Relaxed structures from a DFT study of SiCl adsorbed on Co/Si-terminated CoSi2(110)

They can include metastable forms and reference structures, such as a clean host or a free molecule. Learned potentials proposed many of the starting structures, and made any amorphous part.

A slab (ClCo30Si61), relaxed in rev-vdW-DF2 with the first 54 atoms held:
92
Lattice="11.3475 0 0 -3.7825 10.6985 0 0 0 25" pbc="T T F"
Co 0 0 6
Si 6.935 0.446 6
Si 9.456 1.337 6
Co 5.043 1.783 6
Si 0.63 2.229 6
Si 3.152 3.12 6
Co -1.261 3.566 6
Si 5.674 4.012 6
Si 8.195 4.904 6
Co 3.783 5.349 6
Si -0.63 5.795 6
Si 1.891 6.687 6
Co -2.522 7.132 6
Si 4.413 7.578 6
Si 6.935 8.47 6
Co 2.522 8.915 6
Si -1.891 9.361 6
Si 0.63 10.253 6
Si 1.261 0.446 7.891
Co 8.195 0.892 7.891
Si 3.783 1.337 7.891
Si 6.304 2.229 7.891
Co 1.891 2.675 7.891
Si 8.826 3.12 7.891
Si 0 4.012 7.891
Co 6.935 4.458 7.891
Si 2.522 4.904 7.891
Si 5.043 5.795 7.891
Co 0.63 6.241 7.891
Si 7.565 6.687 7.891
Si -1.261 7.578 7.891
Co 5.674 8.024 7.891
Si 1.261 8.47 7.891
Si 3.782 9.361 7.891
Co -0.63 9.807 7.891
Si 6.304 10.253 7.891
Co 0 0 9.783
Si 6.935 0.446 9.783
Si 9.456 1.337 9.783
Co 5.043 1.783 9.783
Si 0.63 2.229 9.783
Si 3.152 3.12 9.783
Co -1.261 3.566 9.783
Si 5.674 4.012 9.783
Si 8.195 4.904 9.783
Co 3.783 5.349 9.783
Si -0.63 5.795 9.783
Si 1.891 6.687 9.783
Co -2.522 7.132 9.783
Si 4.413 7.578 9.783
Si 6.935 8.47 9.783
Co 2.522 8.915 9.783
Si -1.891 9.361 9.783
Si 0.63 10.253 9.783
Co 8.195 0.892 11.638
Co 6.945 4.424 11.612
Si 5.088 5.814 11.616
Si 7.52 6.669 11.616
Co 5.663 8.058 11.611
Si 1.255 0.469 11.691
Si 3.788 1.314 11.691
Si 6.295 2.199 11.666
Co 1.938 2.723 11.71
Si 8.849 3.098 11.664
Si -0.01 4.005 11.692
Si 2.595 4.945 11.736
Si -1.335 7.536 11.737
Si 1.271 8.476 11.692
Si 3.758 9.384 11.664
Co -0.677 9.758 11.71
Si 6.313 10.282 11.666
Co 0.631 6.24 11.797
Si 0.589 2.227 13.492
Si 3.307 3.235 13.501
Si -0.852 5.764 13.484
Si 2.114 6.717 13.483
Si -2.046 9.247 13.501
Si 0.672 10.254 13.492
Co 11.33 0.023 13.559
Si 6.984 0.47 13.557
Si 9.406 1.313 13.557
Co 5.061 1.76 13.558
Co 10.066 3.529 13.568
Si 5.82 3.914 13.591
Si 8.123 4.723 13.6
Co 4.12 5.477 13.628
Co 8.489 7.005 13.627
Si 4.486 7.759 13.6
Si 6.789 8.566 13.592
Co 2.542 8.952 13.568
Si 6.303 6.239 14.667
Cl 6.303 6.24 16.749

A slab (ClCo30Si61), relaxed in rev-vdW-DF2 with the first 54 atoms held:
92
Lattice="11.3475 0 0 -3.7825 10.6985 0 0 0 25" pbc="T T F"
Co 0 0 6
Si 6.935 0.446 6
Si 9.456 1.337 6
Co 5.043 1.783 6
Si 0.63 2.229 6
Si 3.152 3.12 6
Co -1.261 3.566 6
Si 5.674 4.012 6
Si 8.195 4.904 6
Co 3.783 5.349 6
Si -0.63 5.795 6
Si 1.891 6.687 6
Co -2.522 7.132 6
Si 4.413 7.578 6
Si 6.935 8.47 6
Co 2.522 8.915 6
Si -1.891 9.361 6
Si 0.63 10.253 6
Si 1.261 0.446 7.891
Co 8.195 0.892 7.891
Si 3.783 1.337 7.891
Si 6.304 2.229 7.891
Co 1.891 2.675 7.891
Si 8.826 3.12 7.891
Si 0 4.012 7.891
Co 6.935 4.458 7.891
Si 2.522 4.904 7.891
Si 5.043 5.795 7.891
Co 0.63 6.241 7.891
Si 7.565 6.687 7.891
Si -1.261 7.578 7.891
Co 5.674 8.024 7.891
Si 1.261 8.47 7.891
Si 3.782 9.361 7.891
Co -0.63 9.807 7.891
Si 6.304 10.253 7.891
Co 0 0 9.783
Si 6.935 0.446 9.783
Si 9.456 1.337 9.783
Co 5.043 1.783 9.783
Si 0.63 2.229 9.783
Si 3.152 3.12 9.783
Co -1.261 3.566 9.783
Si 5.674 4.012 9.783
Si 8.195 4.904 9.783
Co 3.783 5.349 9.783
Si -0.63 5.795 9.783
Si 1.891 6.687 9.783
Co -2.522 7.132 9.783
Si 4.413 7.578 9.783
Si 6.935 8.47 9.783
Co 2.522 8.915 9.783
Si -1.891 9.361 9.783
Si 0.63 10.253 9.783
Co 8.19 0.896 11.646
Co 1.884 2.668 11.615
Co 6.942 4.465 11.616
Co 0.635 6.236 11.646
Co 5.674 8.01 11.645
Co -0.631 9.821 11.646
Si 1.232 0.442 11.707
Si 3.8 1.35 11.708
Si 6.284 2.234 11.706
Si 8.838 3.131 11.697
Si -0.013 4.002 11.697
Si 2.541 4.899 11.704
Si 5.025 5.782 11.708
Si 7.595 6.691 11.707
Si -1.259 7.585 11.697
Si 1.266 8.475 11.69
Si 3.778 9.355 11.69
Si 6.303 10.246 11.697
Si 6.895 0.472 13.529
Si 9.431 1.329 13.538
Si -0.605 5.804 13.537
Si 1.931 6.661 13.528
Si 4.403 7.538 13.534
Si 6.918 8.449 13.537
Co 2.521 8.916 13.55
Si -1.875 9.382 13.536
Si 0.638 10.292 13.536
Co 5.021 1.852 13.634
Si 0.611 2.214 13.582
Si 2.898 3.029 13.564
Co -1.261 3.566 13.561
Si 5.927 4.106 13.567
Si 8.214 4.918 13.583
Co 3.803 5.28 13.633
Co -2.495 7.153 13.577
Co 7.539 10.678 13.577
Si 4.412 3.565 15.157
Cl 4.394 3.577 17.214
